Relaxed structures from a DFT study of gaseous IrH(PF3); name: hydrido(trifluorophosphine)iridium

They can include metastable forms and fragments. An ion may have rearranged or come apart. Learned potentials proposed many of the starting structures.

The neutral form of IrH(PF3) (3 F, 1 H, 1 Ir and 1 P atoms, singlet), relaxed in ωB97X-D3(BJ):
6
pbc="F F F"
Ir -0.257 0.37 1.726
H -1.061 -0.926 1.533
F -0.944 0.174 -1.315
P 0.201 0.191 -0.255
F 1.113 1.272 -0.924
F 0.948 -1.081 -0.765

The cation of IrH(PF3) (3 F, 1 H, 1 Ir and 1 P atoms, charge +1, doublet), relaxed in ωB97X-D3(BJ):
6
pbc="F F F"
Ir -0.232 0.422 1.724
H -1.026 -0.878 1.542
F -0.997 0.16 -1.269
P 0.213 0.173 -0.342
F 1.108 1.245 -0.959
F 0.934 -1.122 -0.696

The anion of IrH(PF3) (3 F, 1 H, 1 Ir and 1 P atoms, charge -1, doublet), relaxed in ωB97X-D3(BJ):
6
pbc="F F F"
Ir -0.764 -0.247 1.319
H -1.617 -0.511 2.787
F -0.467 0.456 -1.847
P 0.271 0.084 -0.466
F 1.372 1.247 -0.633
F 1.206 -1.029 -1.159
